Relaxed point defects in MgCaS2 (R-3m)

Each is one defect in a periodic cell, named by the atoms that it adds and removes. Nearby atoms may have rearranged, and its site needn't be the most stable one. Unless it was free, the lattice is the bulk crystal's, which may come from another functional.

One interstitial S atom (Ca12Mg12S25, charge -2), loosely relaxed in r2SCAN+rVV10:
49
Lattice="-7.6845 2.2183 -6.2751 -1.9211 -7.7642 -6.2751 -9.6057 1.1092 6.2751" pbc="T T T"
Ca -9.61 -3.411 -9.341
S -9.591 -5.541 -7.705
S -5.759 -5.544 -7.7
S -11.517 -2.201 -7.666
S -7.679 -2.218 -7.699
Mg -3.876 -4.56 -6.268
Mg -5.884 -1.077 -6.266
Mg -15.446 -4.467 -6.232
Mg -11.445 -4.379 -6.23
Mg -7.677 -4.433 -6.241
Mg -13.424 -1.094 -6.243
Mg -9.619 -1.062 -6.227
Mg -7.707 2.206 -6.24
S -3.88 -6.743 -4.775
S -7.541 -6.643 -4.817
S -17.291 -3.327 -4.83
S -13.451 -3.332 -4.849
S -5.783 -3.338 -4.842
S -9.525 -3.207 -4.818
S -11.582 -0.031 -4.755
S -7.777 0.012 -4.774
Ca -3.773 -2.182 -3.264
Ca -13.425 -5.556 -3.171
Ca -15.396 -2.234 -3.164
Ca -5.712 -5.517 -3.107
Ca -11.528 -2.28 -3.141
Ca -7.635 -2.189 -3.106
Ca -13.502 1.138 -3.143
Ca -9.631 1.094 -3.095
Ca -5.835 1.146 -3.069
Ca -9.448 -5.453 -3.048
S -11.519 -4.493 -1.475
S -13.508 -1.143 -1.485
S -15.411 2.253 -1.475
S -7.615 -4.396 -1.363
S -9.607 -1.147 -1.428
S -5.743 -1.111 -1.393
S -11.56 2.237 -1.428
S -1.942 -1.123 -1.248
Mg -11.608 -0.042 -0.409
Mg -9.675 -3.375 0.044
Mg -7.596 0.043 0.047
Mg -3.809 -0.037 0.048
S -11.632 -2.752 1.387
S -7.692 -2.216 1.428
S -13.952 1.286 1.385
S -9.025 1.448 1.402
S -11.42 0.052 1.819
Ca -9.6 -1.088 3.113

One interstitial Ca atom (Ca13Mg12S24, charge +2), loosely relaxed in r2SCAN+rVV10:
49
Lattice="-7.6845 2.2183 -6.2751 -1.9211 -7.7642 -6.2751 -9.6057 1.1092 6.2751" pbc="T T T"
Ca -9.552 -3.224 -9.317
S -5.747 -5.563 -7.711
S -9.575 -5.475 -7.673
S -11.522 -2.128 -7.672
S -7.65 -2.15 -7.644
Mg -3.842 -6.716 -6.936
Mg -15.33 -4.342 -6.276
Mg -11.488 -4.345 -6.292
Mg -7.736 -4.332 -6.2
Mg -9.612 -1.083 -6.22
Mg -5.798 -1.048 -6.239
S -13.445 -3.207 -4.856
S -7.713 -6.537 -4.801
S -9.644 -3.254 -4.807
S -17.222 -3.235 -4.755
S -11.519 0.05 -4.795
S -7.694 0.046 -4.782
S -5.895 -3.19 -4.704
S -3.824 -6.601 -4.645
Ca -13.455 -5.486 -3.501
Ca -9.608 -5.477 -3.121
Ca -7.79 -2.156 -3.063
Ca -15.332 -2.111 -3.104
Ca -11.55 -2.148 -3.119
Ca -3.87 -2.134 -3.075
Ca -5.777 1.147 -3.089
Ca -13.414 1.24 -3.12
Ca -5.798 -5.444 -3.042
Ca -9.6 1.145 -3.046
S -13.439 -0.897 -1.483
S -11.545 -4.448 -1.428
S -7.736 -4.369 -1.38
S -9.663 -1.067 -1.376
S -5.855 -1.082 -1.422
S -1.91 -1.097 -1.431
S -15.293 2.29 -1.405
S -11.502 2.308 -1.388
Mg -5.794 -3.282 0.02
Mg -11.5 0.096 0.004
Mg -7.733 0.065 0.017
Mg -9.545 -3.22 0.096
Ca -13.44 -2.954 0.162
Mg -4.288 -0.162 0.162
Mg -16.85 3.19 0.21
S -13.509 1.146 1.417
S -9.552 1.17 1.417
S -7.645 -2.126 1.47
S -11.393 -2.057 1.58
Ca -9.508 -1.012 3.199

S in place of one Ca atom (Ca11Mg12S25, charge -2), relaxed in r2SCAN+rVV10:
48
Lattice="-7.6845 2.2183 -6.2751 -1.9211 -7.7642 -6.2751 -9.6057 1.1092 6.2751" pbc="T T T"
Ca -9.576 -3.289 -9.434
S -9.538 -5.509 -7.814
S -11.527 -2.184 -7.757
S -5.691 -5.539 -7.747
S -7.64 -2.252 -7.684
Mg -7.701 -4.458 -6.261
Mg -15.345 -4.406 -6.274
Mg -11.453 -4.251 -6.346
Mg -3.839 -4.423 -6.246
Mg -9.593 -1.109 -6.209
Mg -5.742 -1.123 -6.205
S -7.575 -6.655 -4.977
S -9.592 -3.273 -4.917
S -3.833 -6.643 -4.781
S -17.237 -3.286 -4.793
S -13.399 -3.321 -4.827
S -5.72 -3.311 -4.83
S -11.571 0.004 -4.807
S -7.678 -0.012 -4.768
Ca -5.695 1.119 -3.157
Ca -13.202 -5.562 -3.103
Ca -5.853 -5.533 -3.146
Ca -11.464 -2.292 -3.124
Ca -7.728 -2.312 -3.138
Ca -15.311 -2.207 -3.135
Ca -3.807 -2.183 -3.112
Ca -9.615 1.106 -3.13
Ca -13.565 1.281 -3.138
S -13.436 -1.073 -1.451
S -9.592 -1.127 -1.462
S -5.764 -1.116 -1.477
S -11.541 2.237 -1.469
S -7.636 -4.42 -1.362
S -1.914 -1.124 -1.348
S -11.581 -4.313 -1.225
S -15.314 2.122 -1.155
Mg -7.583 0.036 -0.053
Mg -11.463 -6.597 -0.003
Mg -9.575 -3.341 -0.031
Mg -5.786 -3.312 0.002
Mg -11.619 -0.058 -0.044
Mg -3.813 0.021 0.008
S -9.646 1.253 0.927
S -7.698 -2.167 1.44
S -11.473 -2.129 1.504
S -13.331 1.12 1.514
S -8.7 1.312 2.778
Ca -9.543 -1.125 3.273

S in place of one Ca atom (Ca11Mg12S25, charge -4), relaxed in r2SCAN+rVV10:
48
Lattice="-7.6845 2.2183 -6.2751 -1.9211 -7.7642 -6.2751 -9.6057 1.1092 6.2751" pbc="T T T"
Ca -9.595 -3.31 -9.399
S -5.662 -5.497 -7.873
S -11.553 -2.252 -7.76
S -9.624 -5.553 -7.7
S -7.677 -2.219 -7.739
Mg -19.13 -4.417 -6.263
Mg -15.443 -4.445 -6.321
Mg -11.548 -4.439 -6.258
Mg -7.68 -4.44 -6.29
Mg -9.595 -1.15 -6.248
Mg -5.813 -1.238 -6.132
S -7.214 -6.698 -5.236
S -9.603 -3.279 -4.956
S -13.453 -3.325 -4.862
S -11.558 -0.029 -4.851
S -3.772 -6.682 -4.799
S -5.739 -3.356 -4.842
S -17.276 -3.314 -4.782
S -7.772 -0.047 -4.695
S -9.598 -6.416 -3.453
Ca -13.269 -5.544 -3.175
Ca -5.953 -5.538 -3.159
Ca -11.51 -2.318 -3.179
Ca -15.355 -2.136 -3.197
Ca -13.68 1.462 -3.184
Ca -7.763 -2.313 -3.085
Ca -3.784 -2.254 -3.145
Ca -9.695 1.087 -3.089
Ca -5.757 1.068 -3.103
S -9.703 -1.177 -1.523
S -5.7 -1.188 -1.544
S -13.485 -1.117 -1.491
S -11.654 2.278 -1.539
S -1.841 -1.147 -1.44
S -11.57 -4.406 -1.327
S -7.634 -4.381 -1.299
S -15.395 1.925 -0.983
Mg -9.625 -3.302 -0.061
Mg -11.736 -0.101 -0.126
Mg -3.66 -0.106 -0.147
Mg -13.411 -3.372 -0.024
Mg -5.779 -3.261 -0.023
Mg -7.683 0.498 0.548
S -10.067 1.051 1.044
S -7.708 -2.145 1.386
S -11.501 -2.228 1.468
S -13.443 1.072 1.553
Ca -9.388 -0.755 3.106

S in place of one Ca atom (Ca11Mg12S25, charge +1, atomic moments summing to 0.7 μB), loosely relaxed in r2SCAN+rVV10:
48
Lattice="-7.6845 2.2183 -6.2751 -1.9211 -7.7642 -6.2751 -9.6057 1.1092 6.2751" pbc="T T T"
Ca -9.605 -3.32 -9.42
S -9.611 -5.552 -7.708
S -5.781 -5.544 -7.722
S -11.525 -2.202 -7.736
S -7.662 -2.215 -7.708
Mg -3.91 -4.461 -6.255
Mg -11.446 -4.311 -6.298
Mg -9.598 -1.13 -6.276
Mg -2.01 -7.672 -6.236
Mg -7.715 -4.473 -6.246
Mg -15.278 -4.325 -6.24
Mg -5.793 -1.336 -6.15
S -7.603 -6.693 -4.918
S -17.298 -3.335 -4.863
S -9.582 -3.316 -4.869
S -7.629 0.005 -4.918
S -3.862 -6.654 -4.805
S -5.765 -3.386 -4.795
S -13.397 -3.329 -4.821
S -11.5 -0.015 -4.848
Ca -15.388 -2.23 -3.179
Ca -13.406 1.132 -3.202
Ca -5.76 1.111 -3.156
S -9.791 -5.871 -3.137
Ca -5.822 -5.573 -3.089
Ca -13.45 -5.514 -3.1
Ca -11.47 -2.254 -3.134
Ca -7.731 -2.273 -3.117
Ca -3.834 -2.21 -3.145
Ca -9.587 1.093 -3.141
S -15.43 2.574 -1.7
S -13.539 -1.09 -1.489
S -5.753 -1.128 -1.478
S -1.905 -1.1 -1.455
S -7.681 -4.435 -1.39
S -9.614 -1.056 -1.358
S -11.485 2.18 -1.352
S -11.603 -4.376 -1.349
Mg -11.726 -0.106 -0.155
Mg -9.593 -3.343 -0.025
Mg -5.756 -3.326 -0.012
Mg -7.551 -0.033 -0.044
Mg -3.807 -0.025 -0.027
S -13.458 1.128 1.349
S -11.533 -2.166 1.409
S -7.672 -2.196 1.44
S -9.261 1.237 1.697
Ca -9.637 -1.182 3.129

S in place of one Ca atom (Ca11Mg12S25, charge -1, atomic moments summing to 0.7 μB), relaxed in r2SCAN+rVV10:
48
Lattice="-7.6845 2.2183 -6.2751 -1.9211 -7.7642 -6.2751 -9.6057 1.1092 6.2751" pbc="T T T"
Ca -9.576 -3.297 -9.437
S -9.55 -5.518 -7.789
S -11.525 -2.194 -7.761
S -5.735 -5.53 -7.724
S -7.652 -2.212 -7.723
Mg -11.435 -4.28 -6.352
Mg -19.166 -4.418 -6.252
Mg -15.336 -4.385 -6.288
Mg -7.709 -4.453 -6.247
Mg -3.864 -4.432 -6.249
Mg -9.589 -1.116 -6.248
Mg -5.764 -1.137 -6.243
S -7.619 -6.667 -4.926
S -9.583 -3.264 -4.925
S -3.836 -6.639 -4.806
S -17.241 -3.3 -4.814
S -13.39 -3.348 -4.818
S -5.738 -3.318 -4.84
S -11.544 -0.011 -4.823
S -7.668 -0.005 -4.802
S -10.67 -6.187 -3.333
Ca -5.716 1.116 -3.162
Ca -13.374 -5.542 -3.065
Ca -5.852 -5.544 -3.136
Ca -11.452 -2.285 -3.134
Ca -7.723 -2.302 -3.138
Ca -15.328 -2.199 -3.145
Ca -3.813 -2.205 -3.137
Ca -9.598 1.113 -3.142
Ca -13.467 1.207 -3.134
S -13.432 -1.103 -1.454
S -5.742 -1.124 -1.486
S -7.632 -4.409 -1.358
S -9.583 -1.086 -1.419
S -1.927 -1.116 -1.377
S -11.493 2.219 -1.418
S -11.549 -4.361 -1.264
S -15.304 2.145 -1.252
Mg -11.63 -0.066 -0.05
Mg -7.512 0.003 -0.079
Mg -9.541 -3.33 -0.013
Mg -5.765 -3.327 -0.005
Mg -3.842 0.013 0.025
S -9.541 1.181 1.086
S -11.48 -2.16 1.464
S -7.679 -2.151 1.459
S -13.371 1.114 1.467
Ca -9.566 -1.059 3.221

S in place of one Ca atom (Ca11Mg12S25, charge -3, atomic moments summing to 0.6 μB), relaxed in r2SCAN+rVV10:
48
Lattice="-7.6845 2.2183 -6.2751 -1.9211 -7.7642 -6.2751 -9.6057 1.1092 6.2751" pbc="T T T"
Ca -9.621 -3.282 -9.421
S -9.63 -5.532 -7.774
S -5.692 -5.505 -7.844
S -11.575 -2.242 -7.76
S -7.678 -2.198 -7.746
Mg -15.423 -4.392 -6.325
Mg -11.523 -4.429 -6.279
Mg -7.714 -4.44 -6.327
Mg -9.605 -1.154 -6.255
Mg -1.918 -7.717 -6.241
Mg -5.788 -1.248 -6.178
S -7.44 -6.695 -5.235
S -5.754 -3.358 -4.85
S -13.439 -3.316 -4.851
S -9.61 -3.317 -4.938
S -11.556 -0.016 -4.851
S -3.851 -6.649 -4.814
S -17.292 -3.283 -4.793
S -7.771 -0.046 -4.729
Ca -6.033 -5.567 -3.174
Ca -13.304 -5.533 -3.18
Ca -11.492 -2.308 -3.157
Ca -15.351 -2.16 -3.174
Ca -5.763 1.097 -3.156
Ca -13.586 1.315 -3.174
S -9.414 -6.544 -3.105
Ca -7.76 -2.316 -3.122
Ca -3.811 -2.245 -3.137
Ca -9.679 1.115 -3.123
S -13.448 -1.087 -1.469
S -9.64 -1.133 -1.485
S -5.763 -1.146 -1.534
S -11.62 2.264 -1.499
S -1.882 -1.118 -1.438
S -11.579 -4.4 -1.335
S -7.619 -4.344 -1.288
S -15.423 2.006 -0.967
Mg -11.63 -0.021 -0.054
Mg -3.741 -0.033 -0.124
Mg -13.414 -3.34 -0.021
Mg -9.627 -3.326 -0.046
Mg -5.761 -3.282 -0.015
Mg -7.691 0.118 0.112
S -9.833 1.093 1.138
S -7.706 -2.169 1.415
S -11.492 -2.185 1.466
S -13.418 1.081 1.525
Ca -9.4 -0.799 3.133

S in place of one Mg atom (Ca12Mg11S25, charge +2), relaxed in r2SCAN+rVV10:
48
Lattice="-7.6845 2.2183 -6.2751 -1.9211 -7.7642 -6.2751 -9.6057 1.1092 6.2751" pbc="T T T"
Ca -9.603 -3.316 -9.37
S -9.61 -5.55 -7.697
S -5.752 -5.55 -7.7
S -11.525 -2.206 -7.716
S -7.676 -2.213 -7.701
Mg -15.335 -4.437 -6.279
Mg -11.526 -4.441 -6.275
Mg -7.691 -4.441 -6.28
Mg -3.864 -4.405 -6.278
Mg -9.625 -1.138 -6.274
Mg -5.745 -1.146 -6.276
S -3.726 -6.73 -4.925
S -17.408 -3.397 -4.93
S -7.691 0.135 -4.924
S -7.655 -6.662 -4.835
S -13.464 -3.323 -4.839
S -9.597 -3.3 -4.832
S -5.766 -3.334 -4.833
S -11.514 0.005 -4.85
Ca -13.463 -5.541 -3.185
Ca -9.586 -5.54 -3.187
Ca -11.534 -2.205 -3.169
Ca -3.853 -2.227 -3.167
Ca -13.437 1.096 -3.168
Ca -5.778 -5.538 -3.108
Ca -15.359 -2.217 -3.111
Ca -7.68 -2.24 -3.11
Ca -9.621 1.097 -3.092
Ca -5.752 1.1 -3.095
S -11.521 -4.586 -1.352
S -7.698 -4.449 -1.426
S -13.445 -1.11 -1.445
S -9.618 -1.145 -1.446
S -5.748 -1.12 -1.441
S -11.557 2.218 -1.443
S -15.491 2.288 -1.352
S -1.8 -1.042 -1.345
Mg -9.589 -3.305 -0.001
Mg -5.764 -3.331 -0.003
Mg -11.522 -0.002 0.004
Mg -7.687 -0.003 -0.003
Mg -3.878 -0.004 0.001
S -0.001 -0.001 0
S -11.537 -2.232 1.424
S -7.685 -2.238 1.437
S -13.462 1.105 1.424
S -9.602 1.108 1.422
Ca -9.609 -1.13 3.091

S in place of one Mg atom (Ca12Mg11S25, charge -2), loosely relaxed in r2SCAN+rVV10:
48
Lattice="-7.6845 2.2183 -6.2751 -1.9211 -7.7642 -6.2751 -9.6057 1.1092 6.2751" pbc="T T T"
S -9.964 -4.841 -11.348
Ca -9.499 -3.285 -9.341
S -5.828 -5.561 -7.805
S -9.597 -5.568 -7.689
S -11.525 -2.249 -7.734
S -7.612 -2.238 -7.709
Mg -15.344 -4.493 -6.3
Mg -11.506 -4.472 -6.279
Mg -7.662 -4.484 -6.283
Mg -13.453 -1.135 -6.272
Mg -9.552 -1.09 -6.302
S -4.357 -6.653 -4.948
S -9.6 -3.397 -4.874
S -5.743 -3.384 -4.875
S -13.378 -3.35 -4.864
S -11.524 -0.029 -4.909
S -7.718 -6.66 -4.848
S -16.975 -3.25 -4.826
S -7.67 -0.3 -4.818
Ca -9.477 1.162 -3.323
Ca -5.863 1.157 -3.319
Ca -3.862 -2.254 -3.203
Ca -11.475 -2.176 -3.196
Ca -13.39 1.103 -3.171
Ca -13.432 -5.574 -3.083
Ca -9.657 -5.588 -3.075
Ca -5.843 -5.522 -3.053
Ca -7.7 -2.317 -3.141
Ca -15.257 -2.189 -3.12
S -11.535 -4.296 -1.552
S -2.027 -1.198 -1.517
S -9.58 -1.077 -1.462
S -5.805 -1.135 -1.498
S -15.251 2.157 -1.482
S -11.458 2.181 -1.46
S -7.705 -4.453 -1.417
S -13.391 -1.1 -1.426
Mg -3.941 -0.116 -0.187
Mg -13.42 -3.357 -0.067
Mg -9.658 -3.379 -0.008
Mg -15.36 0.035 -0.016
Mg -11.483 -0.019 -0.017
Mg -7.695 -0.008 -0.017
S -11.505 -2.238 1.426
S -7.661 -2.196 1.415
S -13.422 1.091 1.414
S -9.61 1.081 1.442
Ca -9.583 -1.09 3.206

S in place of one Mg atom (Ca12Mg11S25, charge -4), loosely relaxed in r2SCAN+rVV10:
48
Lattice="-7.6845 2.2183 -6.2751 -1.9211 -7.7642 -6.2751 -9.6057 1.1092 6.2751" pbc="T T T"
S -9.562 -5.52 -11.385
Ca -9.589 -3.516 -9.729
S -5.849 -5.544 -7.798
S -7.722 -2.297 -7.793
S -11.52 -2.247 -7.752
S -9.625 -5.561 -7.694
Mg -9.593 -1.149 -6.364
Mg -15.38 -4.462 -6.265
Mg -11.49 -4.459 -6.298
Mg -7.716 -4.461 -6.293
Mg -3.869 -4.512 -6.288
Mg -13.437 -1.107 -6.263
Mg -5.836 -1.097 -6.289
S -5.765 -3.329 -4.888
S -11.531 -0.003 -4.912
S -7.811 -6.623 -4.825
S -4.4 -6.421 -4.818
S -9.634 -3.455 -4.826
S -13.317 -3.326 -4.844
S -16.719 -3.001 -4.78
S -7.756 -0.602 -4.818
Ca -9.43 1.207 -3.512
Ca -5.917 1.213 -3.459
Ca -11.451 -2.163 -3.174
Ca -3.878 -2.24 -3.192
Ca -13.361 1.144 -3.17
Ca -13.453 -5.553 -3.068
Ca -9.702 -5.605 -3.039
Ca -5.891 -5.493 -3.04
Ca -7.698 -2.359 -3.039
Ca -15.191 -2.117 -3.019
S -11.555 -4.291 -1.499
S -2.038 -1.183 -1.526
S -5.779 -1.097 -1.472
S -15.258 2.118 -1.501
S -7.726 -4.463 -1.387
S -13.349 -1.057 -1.395
S -9.582 -1.067 -1.437
S -11.473 2.213 -1.436
Mg -3.864 0.026 -0.094
Mg -9.631 -3.329 0.012
Mg -11.483 0.021 -0.015
Mg -7.685 0.037 -0.024
S -11.516 -2.21 1.413
S -7.613 -2.11 1.431
S -13.43 1.112 1.412
S -9.653 1.081 1.465
Ca -9.61 -1.115 3.205

S in place of one Mg atom (Ca12Mg11S25, charge +1, atomic moments summing to 0.7 μB), relaxed in r2SCAN+rVV10:
48
Lattice="-7.6845 2.2183 -6.2751 -1.9211 -7.7642 -6.2751 -9.6057 1.1092 6.2751" pbc="T T T"
Ca -9.563 -3.333 -9.404
S -9.613 -5.553 -7.701
S -5.741 -5.556 -7.688
S -11.541 -2.249 -7.736
S -7.678 -2.2 -7.687
Mg -11.532 -4.432 -6.276
Mg -7.692 -4.444 -6.292
Mg -3.85 -4.432 -6.275
Mg -13.448 -1.113 -6.276
Mg -9.66 -1.113 -6.327
Mg -5.761 -1.12 -6.274
Mg -15.341 -4.393 -6.224
S -3.731 -6.75 -4.938
S -5.795 -3.349 -4.859
S -7.711 0.139 -4.935
S -7.657 -6.664 -4.844
S -13.417 -3.332 -4.816
S -9.6 -3.302 -4.841
S -17.146 -3.246 -4.758
S -11.535 -0.006 -4.838
Ca -9.585 -5.538 -3.178
Ca -3.902 -2.255 -3.203
Ca -13.47 -5.589 -3.149
Ca -5.77 -5.556 -3.131
Ca -15.31 -2.188 -3.073
Ca -11.519 -2.217 -3.146
Ca -7.694 -2.225 -3.133
Ca -13.442 1.112 -3.145
Ca -9.625 1.096 -3.102
Ca -5.745 1.144 -3.13
S -2.066 -1.197 -1.519
S -5.795 -1.112 -1.461
S -7.678 -4.438 -1.439
S -13.417 -1.095 -1.418
S -9.614 -1.141 -1.436
S -11.555 2.219 -1.434
S -11.5 -4.59 -1.339
S -15.483 2.31 -1.34
Mg -3.871 -0.05 -0.053
S -11.526 -6.653 -0.006
Mg -11.52 -0.001 0.016
Mg -7.68 -0.012 -0.002
Mg -9.549 -3.329 0.051
S -11.535 -2.246 1.41
S -13.472 1.112 1.41
S -9.599 1.11 1.424
S -7.671 -2.194 1.459
Ca -9.651 -1.112 3.126

S in place of one Mg atom (Ca12Mg11S25, charge -1, atomic moments summing to 0.7 μB), loosely relaxed in r2SCAN+rVV10:
48
Lattice="-7.6845 2.2183 -6.2751 -1.9211 -7.7642 -6.2751 -9.6057 1.1092 6.2751" pbc="T T T"
S -9.924 -5.141 -11.418
Ca -9.538 -3.345 -9.392
S -5.805 -5.547 -7.782
S -9.594 -5.569 -7.693
S -11.521 -2.259 -7.736
S -7.655 -2.242 -7.724
Mg -15.356 -4.498 -6.311
Mg -11.511 -4.457 -6.267
Mg -7.67 -4.461 -6.283
Mg -13.451 -1.128 -6.274
Mg -9.591 -1.092 -6.327
S -4.181 -6.619 -4.954
S -7.672 -6.651 -4.861
S -9.598 -3.369 -4.865
S -5.75 -3.372 -4.877
S -13.407 -3.341 -4.864
S -11.512 0 -4.892
S -17.032 -3.245 -4.835
S -7.676 -0.237 -4.824
Ca -3.859 -2.255 -3.194
Ca -11.492 -2.19 -3.195
Ca -13.408 1.119 -3.179
Ca -9.535 1.096 -3.193
Ca -5.806 1.124 -3.244
Ca -13.422 -5.57 -3.087
Ca -9.655 -5.582 -3.08
Ca -5.826 -5.524 -3.062
Ca -7.7 -2.303 -3.133
Ca -15.282 -2.178 -3.12
S -11.538 -4.303 -1.512
S -2.03 -1.185 -1.513
S -5.805 -1.13 -1.485
S -15.267 2.166 -1.487
S -11.468 2.196 -1.457
S -7.695 -4.453 -1.425
S -13.402 -1.078 -1.445
S -9.591 -1.092 -1.447
Mg -3.923 -0.094 -0.175
Mg -13.424 -3.264 -0.126
Mg -9.635 -3.34 -0.03
Mg -11.495 -0.009 -0.006
Mg -7.688 -0.013 0.001
Mg -15.349 0.051 -0.049
S -11.515 -2.262 1.422
S -7.67 -2.201 1.415
S -13.422 1.094 1.418
S -9.606 1.086 1.434
Ca -9.595 -1.086 3.201

S in place of one Mg atom (Ca12Mg11S25, charge -3, atomic moments summing to 0.6 μB), relaxed in r2SCAN+rVV10:
48
Lattice="-7.6845 2.2183 -6.2751 -1.9211 -7.7642 -6.2751 -9.6057 1.1092 6.2751" pbc="T T T"
S -9.323 -5.372 -11.398
Ca -9.617 -3.446 -9.618
S -5.842 -5.55 -7.781
S -11.538 -2.254 -7.751
S -7.721 -2.289 -7.779
S -9.625 -5.562 -7.693
Mg -9.616 -1.149 -6.357
Mg -15.352 -4.485 -6.3
Mg -11.511 -4.464 -6.29
Mg -7.718 -4.46 -6.289
Mg -3.853 -4.51 -6.291
Mg -13.446 -1.111 -6.271
Mg -5.828 -1.087 -6.291
S -13.364 -3.331 -4.851
S -5.776 -3.338 -4.884
S -11.525 -0.002 -4.897
S -7.796 -6.635 -4.841
S -4.305 -6.499 -4.835
S -9.641 -3.437 -4.842
S -16.802 -3.052 -4.822
S -7.775 -0.48 -4.833
Ca -9.431 1.207 -3.432
Ca -5.874 1.158 -3.351
Ca -11.477 -2.176 -3.177
Ca -3.877 -2.241 -3.183
Ca -13.384 1.126 -3.176
Ca -13.446 -5.555 -3.064
Ca -5.881 -5.511 -3.085
Ca -7.71 -2.343 -3.086
Ca -9.695 -5.599 -3.049
Ca -15.227 -2.141 -3.036
S -11.549 -4.295 -1.501
S -2.032 -1.178 -1.505
S -9.589 -1.057 -1.458
S -5.797 -1.107 -1.477
S -15.255 2.123 -1.5
S -11.47 2.201 -1.457
S -7.712 -4.456 -1.41
S -13.38 -1.074 -1.402
Mg -3.881 0.004 -0.084
Mg -9.636 -3.296 -0.024
Mg -11.499 0.012 -0.019
Mg -7.699 0.021 -0.015
S -11.518 -2.216 1.416
S -7.644 -2.149 1.424
S -13.438 1.111 1.416
S -9.655 1.079 1.457
Ca -9.61 -1.108 3.21

Ca in place of one S atom (Ca13Mg12S23, charge +2), relaxed in r2SCAN+rVV10:
48
Lattice="-7.6845 2.2183 -6.2751 -1.9211 -7.7642 -6.2751 -9.6057 1.1092 6.2751" pbc="T T T"
Ca -9.626 -3.327 -9.517
S -5.754 -5.575 -7.721
S -11.528 -2.233 -7.733
S -7.713 -2.215 -7.712
Ca -9.583 -5.496 -6.615
Mg -15.465 -4.433 -6.303
Mg -12.12 -4.161 -6.294
Mg -7.097 -4.122 -6.26
Mg -9.601 -1.091 -6.303
S -7.728 -6.615 -4.954
S -3.865 -6.636 -4.908
S -9.602 -3.365 -4.928
S -17.315 -3.34 -4.895
S -11.545 -0.007 -4.895
S -7.677 -0.028 -4.908
S -13.597 -3.254 -4.763
S -5.586 -3.226 -4.761
Ca -13.434 -5.549 -3.16
Ca -5.76 -5.544 -3.196
Ca -11.547 -2.209 -3.168
Ca -7.678 -2.216 -3.194
Ca -13.455 1.092 -3.176
Ca -9.601 1.108 -3.247
Ca -5.775 1.092 -3.231
Ca -9.59 -5.533 -3.088
Ca -15.455 -2.26 -3.081
Ca -3.755 -2.173 -3.108
S -11.53 -4.433 -1.481
S -7.661 -4.426 -1.46
S -13.464 -1.114 -1.457
S -9.62 -1.135 -1.495
S -5.761 -1.118 -1.464
S -1.889 -1.095 -1.454
S -15.37 2.212 -1.485
S -11.562 2.216 -1.5
Mg -11.556 -0.016 -0.051
Mg -9.644 -3.404 -0.03
Mg -13.339 -3.314 -0.027
Mg -5.761 -3.326 -0.027
Mg -7.718 -0.624 -0.034
Mg -3.818 -0.009 -0.036
Mg -15.306 0.085 -0.023
S -9.551 1.151 1.297
S -11.479 -2.19 1.4
S -13.401 1.137 1.401
S -7.698 -2.366 1.503
Ca -9.601 -1.098 3.116
Mg -9.613 1.104 6.254

Ca in place of one S atom (Ca13Mg12S23, charge +4), loosely relaxed in r2SCAN+rVV10:
48
Lattice="-7.6845 2.2183 -6.2751 -1.9211 -7.7642 -6.2751 -9.6057 1.1092 6.2751" pbc="T T T"
Ca -9.635 -3.144 -9.655
S -5.88 -5.593 -7.71
S -11.492 -2.322 -7.736
S -7.789 -2.313 -7.705
Ca -9.566 -5.497 -6.681
Mg -15.453 -4.413 -6.29
Mg -9.615 -1.127 -6.328
Mg -12.12 -4.166 -6.195
Mg -7.105 -4.115 -6.142
S -7.771 -6.591 -4.979
S -9.597 -3.417 -4.961
S -11.62 -0.053 -4.962
S -3.854 -6.633 -4.879
S -7.671 -0.02 -4.879
S -17.359 -3.365 -4.823
S -13.628 -3.261 -4.731
S -5.552 -3.206 -4.737
Ca -9.751 1.025 -3.432
Ca -5.622 0.996 -3.375
Ca -5.765 -5.537 -3.18
Ca -11.551 -2.225 -3.152
Ca -7.675 -2.222 -3.178
Ca -13.467 1.093 -3.156
Ca -13.413 -5.536 -3.12
Ca -9.596 -5.536 -3.068
Ca -3.747 -2.169 -3.073
Ca -15.465 -2.269 -3.037
S -13.459 -1.112 -1.462
S -9.563 -1.023 -1.53
S -5.822 -1.036 -1.467
S -15.354 2.211 -1.453
S -11.439 2.209 -1.534
S -11.523 -4.418 -1.447
S -7.672 -4.431 -1.438
S -1.89 -1.093 -1.429
Mg -11.506 0.013 -0.102
Mg -3.857 -0.002 -0.055
Mg -9.623 -3.403 -0.016
Mg -5.825 -3.362 -0.014
Mg -13.339 -3.265 -0.03
Mg -15.261 0.065 -0.025
Mg -7.728 -0.634 0.075
S -9.49 1.184 1.245
S -11.452 -2.108 1.358
S -13.315 1.122 1.362
S -7.72 -2.395 1.542
Ca -9.586 -1.088 3.156
Mg -9.612 1.105 6.255

Ca in place of one S atom (Ca13Mg12S23, charge -2), relaxed in r2SCAN+rVV10:
48
Lattice="-7.6845 2.2183 -6.2751 -1.9211 -7.7642 -6.2751 -9.6057 1.1092 6.2751" pbc="T T T"
Ca -9.596 -3.416 -9.165
S -5.456 -5.607 -7.745
S -11.543 -1.996 -7.734
S -7.587 -1.935 -7.738
Mg -12.071 -4.211 -6.677
Mg -7.118 -4.131 -6.642
Ca -9.56 -5.495 -6.338
Mg -15.505 -4.444 -6.295
Mg -9.578 -1.027 -6.256
S -7.603 -6.661 -4.854
S -17.353 -3.361 -4.87
S -13.546 -3.309 -4.902
S -5.683 -3.28 -4.859
S -3.786 -6.675 -4.838
S -9.574 -3.241 -4.835
S -11.494 0.021 -4.811
S -7.673 0.059 -4.836
Ca -13.4 -5.58 -3.241
Ca -5.692 -5.565 -3.195
Ca -15.48 -2.282 -3.163
Ca -11.598 -2.255 -3.236
Ca -3.779 -2.18 -3.22
Ca -7.663 -2.14 -3.184
Ca -13.522 1.069 -3.247
Ca -9.551 -5.514 -3.097
Ca -9.579 1.129 -2.912
Ca -5.831 1.164 -2.89
S -11.499 -4.483 -1.495
S -7.64 -4.412 -1.472
S -9.835 -1.322 -1.472
S -5.58 -1.227 -1.455
S -13.51 -1.142 -1.478
S -1.892 -1.094 -1.469
S -11.842 2.129 -1.48
S -15.398 2.261 -1.497
Mg -7.75 -0.555 -0.381
Mg -13.323 -3.373 -0.006
Mg -9.678 -3.434 -0.02
Mg -5.704 -3.292 -0.026
Mg -11.623 -0.058 -0.044
Mg -3.753 -0.021 0.015
Mg -0.025 -0.016 -0.008
Mg -15.35 0.127 -0.007
S -11.514 -2.276 1.432
S -7.722 -2.313 1.37
S -9.624 1.088 1.354
S -13.488 1.15 1.43
Ca -9.616 -1.062 3.042
